Relaxed surfaces of PbLa3Sb4S8Se4 (P1)

Miller indices refer to the conventional cell with roughly a = 12.1 Å, b = 4.0 Å, c = 10.7 Å, alpha = 90.1°, beta = 90.6°, gamma = 90.0°. A slab's termination, or an adsorbate's site, needn't be the most stable one. Unless it was free, the lattice is the bulk crystal's, which may come from another functional.

A (101) slab (12 La, 4 Pb, 32 S, 16 Sb and 16 Se atoms), relaxed in r2SCAN+rVV10 with the first 40 atoms held:
80
Lattice="7.9816 0 0 0.1589 15.9877 0 0 0 31.6993" pbc="T T F"
Se 2.038 0.19 12.233
Se 6.029 0.19 12.233
S 0.144 7.559 12.646
S 4.135 7.559 12.646
La 2.117 5.38 12.74
La 6.108 5.38 12.74
La 2.174 13.079 12.87
La 6.165 13.079 12.87
Sb 2.442 9.35 13.508
Sb 6.432 9.35 13.508
S 0.138 11.199 13.959
S 4.129 11.199 13.959
Sb 3.983 0.643 14.112
Sb 7.974 0.643 14.112
Se 0.108 3.717 14.608
Se 4.098 3.717 14.608
S 0.196 14.236 14.696
S 4.187 14.236 14.696
Se 2.101 6.509 15.85
Se 6.092 6.509 15.85
S 2.102 0.899 16.063
S 6.092 0.899 16.063
Sb 2.114 4.006 16.598
Sb 6.105 4.006 16.598
S 2.219 9.77 16.682
S 6.21 9.77 16.682
Sb 4.047 11.457 17.143
Sb 8.038 11.457 17.143
Pb 4.062 7.648 17.732
Pb 8.053 7.648 17.732
La 0.266 15.513 17.836
La 4.257 15.513 17.836
S 2.255 13.387 17.993
S 6.245 13.387 17.993
Se 0.112 4.641 18.602
Se 4.103 4.641 18.602
S 2.135 1.22 19.253
S 6.126 1.22 19.253
S 0.207 10.704 19.486
S 4.197 10.704 19.486
Se 2.173 15.563 7.873
S 2.155 9.539 8.104
S 6.143 10.383 8.119
S 6.123 2.727 8.476
S 2.091 2.834 8.537
Sb 6.172 12.688 8.543
Sb 2.19 13.205 8.601
Sb 7.658 4.607 8.976
Sb 3.676 4.67 9.047
S 6.133 6.538 9.827
La 0.211 8.786 9.818
La 4.09 8.766 9.811
Pb 3.808 1.082 9.861
Pb 7.963 1.175 9.959
S 2.109 6.44 9.977
Se 8.07 13.548 10.311
Se 4.272 13.556 10.311
S 0.042 3.799 11.287
S 4.08 3.799 11.308
S 6.167 10.346 11.302
S 2.187 10.378 11.286
Se 2.113 7.259 20.291
Se 6.106 7.297 20.315
La 6.225 12.323 20.701
La 2.234 12.378 20.727
S 0.276 14.563 20.679
S 4.228 14.558 20.679
La 2.1 4.013 20.879
La 6.091 4.015 20.877
Sb 6.471 0.346 21.521
Sb 2.474 0.365 21.524
Sb 0.127 7.595 22.038
Sb 4.099 7.599 22.033
S 0.058 2.214 22.079
S 4.057 2.219 22.078
S 0.107 5.295 22.652
S 4.102 5.301 22.652
Se 4.407 11.413 22.996
Se 8.066 11.442 23.006
Se 6.227 12.76 23.686

A (10-1) slab (6 La, 2 Pb, 16 S, 8 Sb and 8 Se atoms), relaxed in r2SCAN+rVV10 with the first 21 atoms held:
40
Lattice="3.9908 0 0 -0.055 16.1954 0 0 0 32.5579" pbc="T T F"
Se 2.046 4.577 12.406
S 0.089 7.889 13.032
Se 2.09 0.282 13.599
La 0.104 10.835 13.664
Pb 0.016 2.858 13.778
Sb -0.011 14.673 14.29
S 2.099 12.771 14.796
Sb 2.387 7.266 14.92
S 2.132 9.649 15.527
S 2.164 4.173 15.747
S 0.083 7.058 16.811
S 0.151 1.513 17.035
Se 0.105 14.578 17.403
Sb 0.002 3.934 17.479
Sb 2.111 12.642 17.947
La 2.119 8.381 18.535
La 2.169 0.45 18.811
Se 0.109 10.737 18.835
S 2.2 3.341 19.503
S 0.141 6.72 19.918
Se 2.098 13.708 20.333
S 2.066 12.973 8.864
S 0.043 9.177 9.103
Se 0.087 5.682 9.336
Sb -0.013 11.569 9.916
Sb 2.029 3.81 9.977
Se 0.119 1.478 10.469
La 2.069 7.811 10.726
La 2.073 15.439 10.712
S 2.088 10.53 11.662
S 0.076 13.764 11.919
S 0.187 0.803 20.865
Se 2.121 9.401 21.505
Pb 0.055 11.87 21.484
La 0.204 3.678 21.656
Sb 3.892 7.47 22.23
Sb 2.19 0.056 22.755
S 2.228 5.592 22.765
S 2.199 2.369 23.396
S 0.138 15.209 23.964

A (10-1) slab (12 La, 4 Pb, 32 S, 16 Sb and 16 Se atoms), relaxed in r2SCAN+rVV10 with the first 40 atoms held:
80
Lattice="7.9816 0 0 -0.055 16.1954 0 0 0 32.1006" pbc="T T F"
S 2.041 1.273 12.403
S 6.031 1.273 12.403
S 3.973 4.652 12.818
S 7.964 4.652 12.818
Se 1.939 11.64 13.232
Se 5.93 11.64 13.232
S -0.018 14.953 13.859
S 3.973 14.953 13.859
Se 1.983 7.346 14.425
Se 5.974 7.346 14.425
La 0.053 1.704 14.49
La 4.043 1.704 14.49
Pb 3.9 9.921 14.605
Pb 7.891 9.921 14.605
Sb 3.928 5.541 15.117
Sb 7.919 5.541 15.117
S 2.047 3.639 15.623
S 6.037 3.639 15.623
Sb 2.28 14.33 15.747
Sb 6.271 14.33 15.747
S 2.08 0.517 16.354
S 6.071 0.517 16.354
S 2.057 11.237 16.573
S 6.048 11.237 16.573
S -0.024 14.121 17.638
S 3.967 14.121 17.638
S 0.045 8.577 17.862
S 4.035 8.577 17.862
Se 0.053 5.446 18.23
Se 4.043 5.446 18.23
Sb 3.885 10.998 18.306
Sb 7.876 10.998 18.306
Sb 2.059 3.511 18.773
Sb 6.05 3.511 18.773
La 2.012 15.444 19.362
La 6.003 15.444 19.362
La 2.062 7.514 19.637
La 6.053 7.514 19.637
Se 0.057 1.606 19.662
Se 4.048 1.606 19.662
Sb 2.108 5.778 8.078
S 6.154 2.074 8.646
S 2.05 2.168 8.582
S 1.663 7.93 8.913
S 0.133 5.058 9.575
S 3.925 5.257 9.648
S -0.051 15.148 9.78
S 3.981 15.631 9.933
Sb 0.143 2.509 10.042
Se -0.025 12.908 10.011
Se 3.935 12.436 10.108
Sb 4.144 1.835 10.293
Sb 2.091 10.645 10.869
Sb 5.883 10.693 10.873
La 5.972 6.222 11.494
La 1.964 6.38 11.487
Se 4.016 8.854 11.668
La 1.991 14.626 11.705
La 5.941 14.604 11.724
Se 7.832 8.598 11.835
S 6.062 10.409 20.275
S 2.103 10.287 20.396
S 3.985 13.745 20.76
S 0.03 13.758 20.822
Se 2.023 4.533 21.219
Se 6.073 4.527 21.225
S 0.058 7.894 21.816
S 4.184 7.736 21.909
Pb 4.029 2.79 22.235
Se 2.029 0.246 22.349
Pb 0.076 2.573 22.296
La 0.037 10.978 22.283
Se 6.029 0.191 22.405
La 4.175 10.68 22.379
Sb -0.023 14.798 23.043
Sb 3.983 14.23 23.154
Sb 6.186 7.338 23.335
S 2.211 12.289 23.623
S 5.915 12.666 23.565
S 6.195 9.576 24.206
